Relaxed structures from a DFT study of these cases:
- tetrakis(dimethylamido)hafnium adsorbed on a full inhibitor layer of ethanethiol (bound by EtSH → C2H5S* + ½ H2; 6.3 per nm²) on bare Ru(0001)
- the reaction Hf(NMe2)4 → C8H23HfN4* + H* (by C-H scission; Hf(NMe2)4 = tetrakis(dimethylamido)hafnium) at a full inhibitor layer of ethanethiol (bound by EtSH → C2H5S* + ½ H2; 6.3 per nm²) on bare Ru(0001)
- the reaction Hf(NMe2)4 → Hf(NMe2)3* + NMe2* (Hf(NMe2)4 = tetrakis(dimethylamido)hafnium) at a full inhibitor layer of ethanethiol (bound by EtSH → C2H5S* + ½ H2; 6.3 per nm²) on bare Ru(0001)
- the reaction [C2H5S]* + Hf(NMe2)4 → NMe2* + [C2H5S]Hf(NMe2)3 (Hf(NMe2)4 = tetrakis(dimethylamido)hafnium) at a full inhibitor layer of ethanethiol (bound by EtSH → C2H5S* + ½ H2; 6.3 per nm²) on bare Ru(0001)
- tetrakis(dimethylamido)hafnium adsorbed on a full inhibitor layer of ethanethiol (bound by EtSH → C2H5S* + ½ H2; 6.3 per nm²), less one molecule per cell, on bare Ru(0001)
- the reaction Hf(NMe2)4 → C8H23HfN4* + H* (by C-H scission; Hf(NMe2)4 = tetrakis(dimethylamido)hafnium) at a full inhibitor layer of ethanethiol (bound by EtSH → C2H5S* + ½ H2; 6.3 per nm²), less one molecule per cell, on bare Ru(0001)
- the reaction [C2H5S]* + Hf(NMe2)4 → NMe2* + [C2H5S]Hf(NMe2)3 (Hf(NMe2)4 = tetrakis(dimethylamido)hafnium) at a full inhibitor layer of ethanethiol (bound by EtSH → C2H5S* + ½ H2; 6.3 per nm²), less one molecule per cell, on bare Ru(0001)
- the reaction Hf(NMe2)4 → Hf(NMe2)3* + NMe2* (Hf(NMe2)4 = tetrakis(dimethylamido)hafnium) at a full inhibitor layer of ethanethiol (bound by EtSH → C2H5S* + ½ H2; 6.3 per nm²), less one molecule per cell, on bare Ru(0001)

They can include metastable forms and reference structures, such as a clean host or a free molecule. Learned potentials proposed many of the starting structures, and made any amorphous part.

A slab (C26H69HfN4Ru100S9), relaxed in r2SCAN+rVV10 with the first 50 atoms held:
209
Lattice="13.485 0 0 -6.7425 11.6784 0 0 0 32.5" pbc="T T F"
Ru 0 1.557 6
Ru 2.697 1.557 6
Ru 5.394 1.557 6
Ru 8.091 1.557 6
Ru 10.788 1.557 6
Ru -1.349 3.893 6
Ru 1.348 3.893 6
Ru 4.045 3.893 6
Ru 6.742 3.893 6
Ru 9.439 3.893 6
Ru -2.697 6.229 6
Ru 0 6.229 6
Ru 2.697 6.229 6
Ru 5.394 6.229 6
Ru 8.091 6.229 6
Ru -4.046 8.564 6
Ru -1.349 8.564 6
Ru 1.348 8.564 6
Ru 4.045 8.564 6
Ru 6.742 8.564 6
Ru -5.394 10.9 6
Ru -2.697 10.9 6
Ru 0 10.9 6
Ru 2.697 10.9 6
Ru 5.394 10.9 6
Ru 1.348 0.779 8.126
Ru 4.045 0.779 8.126
Ru 6.742 0.779 8.126
Ru 9.439 0.779 8.126
Ru 12.136 0.779 8.126
Ru 0 3.114 8.126
Ru 2.697 3.114 8.126
Ru 5.394 3.114 8.126
Ru 8.091 3.114 8.126
Ru 10.788 3.114 8.126
Ru -1.349 5.45 8.126
Ru 1.348 5.45 8.126
Ru 4.045 5.45 8.126
Ru 6.742 5.45 8.126
Ru 9.439 5.45 8.126
Ru -2.697 7.786 8.126
Ru 0 7.786 8.126
Ru 2.697 7.786 8.126
Ru 5.394 7.786 8.126
Ru 8.091 7.786 8.126
Ru -4.046 10.121 8.126
Ru -1.349 10.121 8.126
Ru 1.348 10.121 8.126
Ru 4.045 10.121 8.126
Ru 6.742 10.121 8.126
Ru -0.008 1.56 10.237
Ru 8.089 1.56 10.248
Ru 1.358 3.894 10.242
Ru 4.051 3.89 10.237
Ru 6.735 3.888 10.236
Ru 9.425 3.892 10.25
Ru -2.689 6.225 10.234
Ru 8.089 6.22 10.24
Ru -4.038 8.563 10.225
Ru 6.74 8.562 10.228
Ru -2.698 10.898 10.245
Ru -0.003 10.899 10.24
Ru 2.704 10.896 10.249
Ru 5.387 10.906 10.241
Ru 10.79 1.542 10.25
Ru 2.697 1.563 10.263
Ru 5.394 1.564 10.255
Ru -1.345 3.905 10.262
Ru 0.004 6.229 10.256
Ru 2.693 6.227 10.252
Ru 5.385 6.235 10.252
Ru -1.344 8.565 10.253
Ru 1.357 8.556 10.26
Ru 4.049 8.564 10.251
Ru -5.39 10.903 10.252
Ru 1.335 0.788 12.308
Ru 4.006 0.759 12.329
Ru 6.727 0.796 12.319
Ru 9.439 0.793 12.323
Ru 12.122 0.765 12.314
Ru -0.001 3.144 12.301
Ru 2.707 3.127 12.329
Ru 5.416 3.112 12.33
Ru 8.104 3.102 12.328
Ru 10.767 3.122 12.293
Ru -1.366 5.447 12.344
Ru 6.769 5.424 12.274
Ru 9.382 5.446 12.314
Ru 1.319 5.462 12.319
Ru 4.058 5.474 12.322
Ru -2.709 7.805 12.302
Ru 0.046 7.769 12.346
Ru 2.745 7.816 12.342
Ru 5.429 7.763 12.324
Ru 8.116 7.785 12.28
Ru -4.018 10.139 12.316
Ru -1.335 10.104 12.308
Ru 1.353 10.123 12.306
Ru 4.036 10.136 12.33
Ru 6.748 10.128 12.295
S -0.131 1.652 14.025
S 4.111 3.939 14.032
S -2.828 6.284 14.003
S 6.856 8.568 13.991
S -0.029 10.908 14.029
S 9.357 2.258 14.154
S 0.476 6.373 14.283
S 3.641 8.899 14.287
S -3.331 11.182 14.287
H -5.544 11.151 15.219
H 7.322 1.73 15.28
H 2.707 6.474 15.275
H 2.472 10.711 15.329
H 2.007 1.013 15.536
H 1.58 9.196 15.473
C -4.611 11.609 15.547
H 11.355 0.193 15.571
C 8.191 2.305 15.604
H 7.371 6.222 15.575
H -1.865 9.234 15.63
C 2.56 9.652 15.577
H -1.499 2.618 15.689
H 7.89 3.35 15.699
H 5.741 4.129 15.728
C 1.699 6.367 15.679
H 5.639 6.528 15.725
C -0.749 1.826 15.76
H 4.7 1.781 15.808
C 4.671 3.927 15.797
H 1.695 4.213 15.787
C -2.867 6.507 15.829
C 6.836 8.297 15.805
C -0.43 10.81 15.839
H -3.576 7.321 16.004
H -0.255 8.657 16.044
H -1.173 11.593 15.988
H -1.861 6.847 16.083
C 6.622 6.83 16.093
H 9.269 4.871 16.2
H 7.787 8.68 16.186
H 6.018 8.915 16.178
C -0.977 9.455 16.223
C 12.14 0.527 16.255
H 4.181 4.766 16.294
H 1.472 7.227 16.312
H 6.15 11.417 16.309
H 0.092 2.175 16.364
H -2.509 4.452 16.362
C 1.494 5.068 16.438
H 0.485 11.073 16.373
C 4.373 2.6 16.453
C 10.237 5.234 16.547
H 3.302 2.482 16.629
H 9.186 0.749 16.727
H 0.462 4.984 16.791
C 8.826 1.769 16.868
H -3.991 10.026 16.894
C -4.178 11.103 16.91
C 3.154 9.429 16.955
H 3.335 8.367 17.142
H 4.104 9.954 17.064
H 9.674 2.383 17.179
H 6.692 6.631 17.168
H 11.712 0.662 17.253
H 2.155 5.015 17.31
H -1.247 9.449 17.285
H -3.262 11.592 17.251
H 4.89 2.524 17.415
H 10.168 5.416 17.623
H -4.961 11.3 17.649
H 8.094 1.762 17.681
H 6.898 4.265 17.7
H 2.476 9.798 17.732
H 6.407 10.007 18.393
H -2.224 7.312 18.468
H 4.922 5.697 18.557
H 8.349 4.217 18.711
C 7.26 4.285 18.739
H 5.612 8.453 18.662
H -3.449 8.543 18.804
H 6.873 3.381 19.234
C 6.109 9.284 19.167
C -2.816 7.782 19.267
N 6.847 5.48 19.431
C 5.405 5.589 19.541
H -2.239 5.212 19.818
H 5.364 9.785 19.805
H -5.177 10.651 19.832
H -2.102 8.291 19.935
N 7.249 8.82 19.922
H 4.966 4.71 20.035
N -3.619 6.81 19.978
H 5.125 6.468 20.138
Hf 7.872 6.938 20.39
C -2.796 5.78 20.579
C -5.533 9.913 20.565
H 10.074 5.07 21.141
H -4.646 9.548 21.097
H -2.056 6.2 21.277
H 7.322 10.445 21.294
H 6.756 4.628 22.135
N 7.635 6.518 22.378
C 7.066 5.308 22.932
H 8.471 8.343 23.013
C 8.034 7.431 23.428
H 7.788 4.774 23.569
H 6.185 5.521 23.557
H 8.785 6.98 24.094
H 7.181 7.733 24.055

A slab (C26H69HfN4Ru100S9), relaxed in r2SCAN+rVV10 with the first 50 atoms held:
209
Lattice="13.485 0 0 -6.7425 11.6784 0 0 0 32.5" pbc="T T F"
Ru 0 1.557 6
Ru 2.697 1.557 6
Ru 5.394 1.557 6
Ru 8.091 1.557 6
Ru 10.788 1.557 6
Ru -1.349 3.893 6
Ru 1.348 3.893 6
Ru 4.045 3.893 6
Ru 6.742 3.893 6
Ru 9.439 3.893 6
Ru -2.697 6.229 6
Ru 0 6.229 6
Ru 2.697 6.229 6
Ru 5.394 6.229 6
Ru 8.091 6.229 6
Ru -4.046 8.564 6
Ru -1.349 8.564 6
Ru 1.348 8.564 6
Ru 4.045 8.564 6
Ru 6.742 8.564 6
Ru -5.394 10.9 6
Ru -2.697 10.9 6
Ru 0 10.9 6
Ru 2.697 10.9 6
Ru 5.394 10.9 6
Ru 1.348 0.779 8.126
Ru 4.045 0.779 8.126
Ru 6.742 0.779 8.126
Ru 9.439 0.779 8.126
Ru 12.136 0.779 8.126
Ru 0 3.114 8.126
Ru 2.697 3.114 8.126
Ru 5.394 3.114 8.126
Ru 8.091 3.114 8.126
Ru 10.788 3.114 8.126
Ru -1.349 5.45 8.126
Ru 1.348 5.45 8.126
Ru 4.045 5.45 8.126
Ru 6.742 5.45 8.126
Ru 9.439 5.45 8.126
Ru -2.697 7.786 8.126
Ru 0 7.786 8.126
Ru 2.697 7.786 8.126
Ru 5.394 7.786 8.126
Ru 8.091 7.786 8.126
Ru -4.046 10.121 8.126
Ru -1.349 10.121 8.126
Ru 1.348 10.121 8.126
Ru 4.045 10.121 8.126
Ru 6.742 10.121 8.126
Ru 10.79 1.544 10.24
Ru -0.008 1.559 10.233
Ru 2.695 1.557 10.246
Ru 8.09 1.56 10.243
Ru -1.345 3.892 10.25
Ru 1.346 3.892 10.236
Ru 4.052 3.889 10.24
Ru 6.74 3.894 10.235
Ru -2.698 6.23 10.227
Ru -0.001 6.221 10.242
Ru 8.086 6.214 10.235
Ru -4.047 8.564 10.239
Ru -1.353 8.567 10.248
Ru 4.045 8.566 10.245
Ru 6.744 8.564 10.246
Ru -2.703 10.901 10.238
Ru -0.002 10.9 10.232
Ru 2.707 10.885 10.243
Ru 5.393 10.9 10.24
Ru 5.4 1.57 10.251
Ru 9.431 3.901 10.259
Ru 2.699 6.233 10.272
Ru 5.38 6.237 10.27
Ru 1.374 8.547 10.28
Ru -5.393 10.898 10.253
Ru 1.332 0.789 12.302
Ru 4.015 0.766 12.308
Ru 6.731 0.781 12.308
Ru 9.447 0.786 12.306
Ru 12.125 0.757 12.296
Ru 2.698 3.113 12.307
Ru 10.78 3.122 12.288
Ru -0.002 3.16 12.312
Ru -1.362 5.449 12.305
Ru 1.319 5.456 12.301
Ru 4.076 5.452 12.345
Ru 6.761 5.461 12.304
Ru 9.411 5.472 12.327
Ru 5.407 7.75 12.315
Ru -2.695 7.813 12.303
Ru -0.019 7.787 12.296
Ru 8.063 7.794 12.295
Ru -1.339 10.116 12.3
Ru 1.356 10.138 12.295
Ru 4.041 10.133 12.318
Ru 6.765 10.104 12.323
Ru -4.022 10.152 12.323
Ru 5.378 3.112 12.358
Ru 8.134 3.085 12.367
Ru 2.685 7.789 12.569
H 6.815 3.84 13.348
S -0.123 1.621 14.002
S -2.654 6.288 14.017
S -0.006 10.893 14.022
S 3.997 3.764 14.09
S 9.395 2.212 14.152
S 1.293 6.777 14.168
S 7.073 8.667 14.191
S 3.803 8.969 14.283
S -3.26 11.255 14.284
H 6.502 6.293 15.038
H 2.557 10.714 15.341
H 2.169 1.286 15.357
H 7.54 1.393 15.406
H -4.402 9.342 15.352
H -5.4 11.408 15.382
H 11.272 0.123 15.48
H 4.423 1.878 15.452
H 2.555 5.275 15.471
H 8.766 7.624 15.464
H 1.719 9.167 15.47
C 2.299 0.222 15.551
H -0.992 4.433 15.592
H 8.481 5.231 15.558
C 8.311 8.606 15.577
C 2.682 9.659 15.588
C 8.309 2.122 15.66
C 4.465 2.942 15.694
H 7.828 3.095 15.73
C 2.218 6.283 15.702
H 3.089 6.937 15.744
H -1.856 9.259 15.672
C -0.674 1.578 15.764
H 12.092 2.39 15.847
C -2.104 6.245 15.777
H -1.199 6.851 15.791
C -0.381 10.806 15.838
H 5.509 3.216 15.86
C 6.059 5.855 15.929
H 6.082 11.087 15.853
H 10.793 4.18 15.952
H 4.983 5.892 16.047
H -0.225 8.666 15.963
H -1.109 11.602 15.997
C 12.171 0.251 16.086
C -1.833 4.815 16.177
C -0.932 9.455 16.219
H 0.2 1.802 16.382
H -2.869 6.736 16.382
H 0.546 11.048 16.362
H 2.516 3.191 16.606
C 8.247 5.311 16.629
H 9.429 0.724 16.878
C 9.096 1.762 16.905
C 3.572 3.326 16.856
N 6.797 5.262 16.852
H 0.509 5.685 16.879
C 7.664 8.789 16.936
C -3.907 11.635 16.947
H 9.987 2.387 17.007
H 8.649 6.247 17.02
C 1.384 6.329 16.96
C 3.267 9.444 16.97
H 4.275 9.851 17.046
H 11.903 0.211 17.147
H 3.78 0.475 17.112
H 3.712 4.369 17.149
H 6.815 8.11 17.052
H 7.299 9.808 17.078
H -3.731 10.571 17.114
H 8.746 4.492 17.154
H -1.6 4.732 17.244
H 1.048 7.341 17.198
H 3.325 8.383 17.212
H -1.133 9.409 17.296
H 5.96 1.642 17.52
H 2.124 0.306 17.704
H 3.786 2.706 17.733
H 8.384 8.582 17.736
H 2.643 9.927 17.732
H 8.485 1.902 17.801
H 1.979 5.969 17.806
C 6.074 1.437 18.585
H 6.865 0.681 18.693
H 5.362 7.307 18.818
H 5.142 0.98 18.949
Hf 6.436 4.625 18.863
H 3.615 7.112 18.942
N 6.387 2.646 19.312
H 9.169 3.768 19.439
H 10.047 5.306 19.432
C 4.565 6.868 19.432
N 4.737 5.433 19.566
H 2.689 4.952 19.761
C 9.245 4.743 19.933
N 7.981 5.452 19.885
H 8.813 7.374 20.171
C 3.646 4.81 20.283
H 3.819 3.737 20.379
H 4.575 7.376 20.407
C 8.046 6.709 20.597
H 7.09 7.233 20.552
C 6.646 2.363 20.716
H 7.51 1.694 20.841
H 9.567 4.56 20.969
H 5.781 1.88 21.194
H 6.859 3.284 21.27
H 3.535 5.234 21.292
H 8.298 6.561 21.658

A slab (C26H69HfN4Ru100S9), relaxed in r2SCAN+rVV10 with the first 50 atoms held:
209
Lattice="13.485 0 0 -6.7425 11.6784 0 0 0 32.5" pbc="T T F"
Ru 0 1.557 6
Ru 2.697 1.557 6
Ru 5.394 1.557 6
Ru 8.091 1.557 6
Ru 10.788 1.557 6
Ru -1.349 3.893 6
Ru 1.348 3.893 6
Ru 4.045 3.893 6
Ru 6.742 3.893 6
Ru 9.439 3.893 6
Ru -2.697 6.229 6
Ru 0 6.229 6
Ru 2.697 6.229 6
Ru 5.394 6.229 6
Ru 8.091 6.229 6
Ru -4.046 8.564 6
Ru -1.349 8.564 6
Ru 1.348 8.564 6
Ru 4.045 8.564 6
Ru 6.742 8.564 6
Ru -5.394 10.9 6
Ru -2.697 10.9 6
Ru 0 10.9 6
Ru 2.697 10.9 6
Ru 5.394 10.9 6
Ru 1.348 0.779 8.126
Ru 4.045 0.779 8.126
Ru 6.742 0.779 8.126
Ru 9.439 0.779 8.126
Ru 12.136 0.779 8.126
Ru 0 3.114 8.126
Ru 2.697 3.114 8.126
Ru 5.394 3.114 8.126
Ru 8.091 3.114 8.126
Ru 10.788 3.114 8.126
Ru -1.349 5.45 8.126
Ru 1.348 5.45 8.126
Ru 4.045 5.45 8.126
Ru 6.742 5.45 8.126
Ru 9.439 5.45 8.126
Ru -2.697 7.786 8.126
Ru 0 7.786 8.126
Ru 2.697 7.786 8.126
Ru 5.394 7.786 8.126
Ru 8.091 7.786 8.126
Ru -4.046 10.121 8.126
Ru -1.349 10.121 8.126
Ru 1.348 10.121 8.126
Ru 4.045 10.121 8.126
Ru 6.742 10.121 8.126
Ru -0.01 1.565 10.235
Ru 8.092 1.556 10.226
Ru 10.786 1.552 10.247
Ru -1.355 3.898 10.247
Ru 1.347 3.893 10.229
Ru 4.046 3.89 10.241
Ru 6.74 3.886 10.239
Ru -2.698 6.23 10.222
Ru 8.094 6.217 10.244
Ru -4.041 8.56 10.239
Ru -1.354 8.565 10.246
Ru 4.041 8.565 10.248
Ru 6.745 8.561 10.23
Ru -2.701 10.901 10.246
Ru -0.007 10.902 10.231
Ru 2.695 10.885 10.241
Ru 5.388 10.905 10.241
Ru 2.696 1.561 10.254
Ru 5.39 1.567 10.253
Ru 9.436 3.895 10.257
Ru -0.004 6.221 10.252
Ru 2.699 6.239 10.273
Ru 5.368 6.235 10.258
Ru 1.37 8.549 10.283
Ru -5.395 10.894 10.252
Ru 1.345 0.782 12.297
Ru 4.009 0.763 12.322
Ru 6.74 0.814 12.306
Ru 9.448 0.803 12.308
Ru 12.131 0.766 12.313
Ru 0.002 3.133 12.295
Ru 2.695 3.121 12.323
Ru 5.387 3.121 12.336
Ru 8.041 3.102 12.281
Ru 10.749 3.076 12.316
Ru -1.352 5.427 12.322
Ru 1.32 5.448 12.309
Ru 6.742 5.427 12.276
Ru 4.076 5.457 12.347
Ru -2.696 7.795 12.306
Ru -0.019 7.786 12.309
Ru 5.405 7.752 12.317
Ru 8.091 7.792 12.288
Ru -4.032 10.144 12.332
Ru -1.354 10.109 12.306
Ru 4.039 10.129 12.31
Ru 6.749 10.103 12.308
Ru 1.343 10.155 12.296
Ru 9.411 5.451 12.372
Ru 2.71 7.822 12.629
H 8.065 4.678 13.355
S -0.061 1.636 14.031
S -2.659 6.284 14.023
S -0.038 10.96 14.002
S 4.047 3.793 14.1
S 1.229 6.833 14.117
S 6.913 8.578 14.061
S 10.091 1.877 14.291
S -3.297 11.231 14.31
S 3.724 9.129 14.367
H 7.789 2.2 15.035
H 5.069 6.517 15.045
H 2.445 11.008 15.094
H 8.78 3.66 15.173
H 6.627 4.757 15.201
H 2.24 1.317 15.435
C 8.762 2.587 15.356
H -1.211 3.188 15.369
H -5.425 11.507 15.431
H 4.311 1.933 15.522
H -4.918 9.368 15.549
H 1.627 9.485 15.46
C 2.578 10.01 15.507
C 2.308 0.242 15.601
C -0.379 2.53 15.625
H 2.711 5.836 15.642
H 7.82 5.98 15.588
C 7.617 8.868 15.747
C 4.382 2.996 15.753
H 0.516 3.136 15.77
C 1.89 6.536 15.815
C -2.572 6.731 15.812
C -0.323 11.199 15.82
H 5.676 0.316 15.862
H -1.614 7.245 15.898
H 5.422 3.219 16.006
C 7.091 5.295 16.036
H -3.37 7.459 15.973
H -1.731 9.599 16.014
C 5.135 6.601 16.128
H 6.282 10.53 16.062
H 2.299 7.487 16.157
H 7.822 7.888 16.182
H 0.619 11.569 16.228
H 0.296 5.168 16.298
H -1.933 4.771 16.447
H -0.076 9.133 16.427
H 2.386 3.389 16.481
C -0.812 9.937 16.495
H 11.927 1.009 16.575
C 6.672 9.672 16.612
H 7.61 4.591 16.684
H 9.834 5.067 16.68
C -2.665 5.529 16.728
H 4.381 7.174 16.654
C -0.694 1.637 16.801
C 9.065 2.257 16.806
C 3.417 3.43 16.837
C 0.847 5.987 16.762
N 6.088 6.019 16.816
H 5.819 9.065 16.914
C 3.12 10.07 16.921
H 9.102 1.177 16.968
H 4.02 10.684 16.977
C -3.904 11.592 16.986
H 0.148 0.996 17.062
H 10.031 2.666 17.109
H 0.131 6.754 17.06
H -3.816 10.513 17.135
H 3.829 0.345 17.15
H 3.617 4.453 17.166
H 3.368 9.077 17.298
H 8.299 2.673 17.466
H 7.18 10.034 17.512
H -1.017 10.126 17.554
H 2.371 10.499 17.597
H -0.939 2.249 17.677
H 3.489 2.767 17.706
H 1.326 5.601 17.669
H 2.171 0.309 17.759
H -2.467 5.818 17.766
H 8.841 6.673 18.311
H -4.547 8.434 18.369
H 6.72 2.391 18.749
H 2.885 7.366 18.81
H 5.324 3.459 18.853
H 4.476 8.134 18.935
Hf 6.234 6.03 18.966
C 8.721 7.541 18.974
C 6.25 3.168 19.367
C 3.77 7.47 19.454
N 7.384 7.581 19.536
H 8.938 3.258 19.639
N 7.115 4.321 19.555
N 4.386 6.188 19.744
H 2.599 5.068 19.85
H -3.992 7.462 19.753
H 7.327 9.669 19.837
C 8.361 3.996 20.211
H 5.964 2.708 20.324
H 8.974 4.893 20.32
C 3.495 5.294 20.446
H 3.461 7.992 20.371
C 7.171 8.729 20.386
H 3.995 4.352 20.674
H 6.154 8.73 20.782
H 8.19 3.578 21.213
H 7.865 8.729 21.239
H 3.156 5.733 21.394

A slab (C18H45Ru100S9), relaxed in r2SCAN+rVV10 with the first 50 atoms held:
172
Lattice="13.485 0 0 -6.7425 11.6784 0 0 0 25" pbc="T T F"
Ru 0 1.557 6
Ru 2.697 1.557 6
Ru 5.394 1.557 6
Ru 8.091 1.557 6
Ru 10.788 1.557 6
Ru -1.349 3.893 6
Ru 1.348 3.893 6
Ru 4.045 3.893 6
Ru 6.742 3.893 6
Ru 9.439 3.893 6
Ru -2.697 6.229 6
Ru 0 6.229 6
Ru 2.697 6.229 6
Ru 5.394 6.229 6
Ru 8.091 6.229 6
Ru -4.046 8.564 6
Ru -1.349 8.564 6
Ru 1.348 8.564 6
Ru 4.045 8.564 6
Ru 6.742 8.564 6
Ru -5.394 10.9 6
Ru -2.697 10.9 6
Ru 0 10.9 6
Ru 2.697 10.9 6
Ru 5.394 10.9 6
Ru 1.348 0.779 8.126
Ru 4.045 0.779 8.126
Ru 6.742 0.779 8.126
Ru 9.439 0.779 8.126
Ru 12.136 0.779 8.126
Ru 0 3.114 8.126
Ru 2.697 3.114 8.126
Ru 5.394 3.114 8.126
Ru 8.091 3.114 8.126
Ru 10.788 3.114 8.126
Ru -1.349 5.45 8.126
Ru 1.348 5.45 8.126
Ru 4.045 5.45 8.126
Ru 6.742 5.45 8.126
Ru 9.439 5.45 8.126
Ru -2.697 7.786 8.126
Ru 0 7.786 8.126
Ru 2.697 7.786 8.126
Ru 5.394 7.786 8.126
Ru 8.091 7.786 8.126
Ru -4.046 10.121 8.126
Ru -1.349 10.121 8.126
Ru 1.348 10.121 8.126
Ru 4.045 10.121 8.126
Ru 6.742 10.121 8.126
Ru -0.013 1.563 10.237
Ru 5.391 1.567 10.25
Ru 8.094 1.558 10.237
Ru 1.346 3.888 10.235
Ru 4.049 3.889 10.241
Ru 6.741 3.888 10.24
Ru -2.696 6.228 10.223
Ru -0.005 6.22 10.248
Ru 8.092 6.223 10.242
Ru -4.037 8.562 10.223
Ru -1.355 8.569 10.243
Ru 4.036 8.565 10.247
Ru 6.738 8.553 10.235
Ru -2.702 10.903 10.244
Ru -0.006 10.902 10.233
Ru 2.701 10.887 10.245
Ru 10.786 1.548 10.252
Ru 2.696 1.558 10.255
Ru -1.349 3.897 10.253
Ru 9.434 3.896 10.253
Ru 2.701 6.238 10.264
Ru 5.372 6.235 10.259
Ru 1.372 8.549 10.283
Ru -5.393 10.894 10.257
Ru 5.388 10.899 10.253
Ru 1.334 0.786 12.302
Ru 4.007 0.762 12.327
Ru 6.735 0.808 12.306
Ru 9.439 0.804 12.318
Ru 12.123 0.768 12.314
Ru -0.005 3.149 12.314
Ru 2.7 3.118 12.322
Ru 5.394 3.126 12.326
Ru 8.063 3.121 12.28
Ru 10.731 3.107 12.312
Ru -1.367 5.438 12.327
Ru 6.766 5.428 12.271
Ru 9.388 5.443 12.337
Ru 1.322 5.451 12.294
Ru 4.076 5.452 12.343
Ru -2.701 7.794 12.3
Ru -0.021 7.778 12.313
Ru 5.436 7.759 12.328
Ru 8.094 7.796 12.277
Ru -4.025 10.138 12.322
Ru -1.342 10.114 12.306
Ru 4.042 10.137 12.326
Ru 6.747 10.116 12.305
Ru 1.349 10.152 12.3
Ru 2.72 7.817 12.603
S -0.091 1.621 14.018
S -2.731 6.275 14.017
S -0.015 10.947 14.011
S 4.059 3.827 14.09
S 1.237 6.842 14.075
S 6.864 8.376 14.099
S 9.833 2.057 14.269
S -3.279 11.185 14.282
S 3.759 9.053 14.35
H 7.495 2.19 14.917
H 8.315 3.742 15.157
C 8.404 2.661 15.301
H 7.896 6.636 15.347
H 2.579 10.883 15.342
H -5.459 11.311 15.278
H 5.419 6.132 15.376
H 1.638 9.391 15.417
H 2.185 1.144 15.475
H 4.874 2.094 15.485
H 1.213 4.27 15.467
C 2.247 0.058 15.552
C 2.622 9.818 15.582
H 11.453 0.208 15.694
C 4.745 3.16 15.688
C 7.153 7.376 15.65
C -0.57 1.774 15.803
H -1.281 2.602 15.805
H 5.731 3.622 15.778
H 2.718 6.232 15.826
C 1.631 6.348 15.809
C -2.66 6.62 15.83
H -1.757 9.375 15.775
C -0.36 10.994 15.831
H 5.63 0.098 15.937
H -0.183 5.188 16.014
H -1.632 6.944 16.004
H -3.324 7.472 15.994
C 0.894 5.068 16.141
C 5.888 6.726 16.166
H -0.123 8.876 16.217
C 12.288 0.502 16.331
H 0.331 2.068 16.345
H -2.473 4.531 16.333
C -0.868 9.664 16.337
H 0.565 11.315 16.311
H 7.598 8.064 16.373
H 6.256 11.353 16.358
H 9.384 5.177 16.532
H 1.345 7.179 16.456
H 5.165 7.473 16.494
C -3.042 5.409 16.649
C 8.661 2.29 16.751
H 2.886 2.974 16.776
H 8.797 1.212 16.859
C 3.873 3.425 16.893
C -4.057 11.288 16.933
H 6.123 6.069 17.01
C 3.125 9.568 16.992
H -3.958 10.201 16.981
H 9.561 2.774 17.134
H 3.742 4.495 17.062
H 4.138 9.952 17.126
H 3.647 0.046 17.214
H 1.093 4.771 17.175
H 3.138 8.502 17.228
H 11.913 0.668 17.346
H 7.816 2.592 17.378
H -1.127 9.735 17.398
H -2.844 5.586 17.711
H 2.476 10.066 17.721
H -4.795 11.594 17.681
H 4.335 2.996 17.788
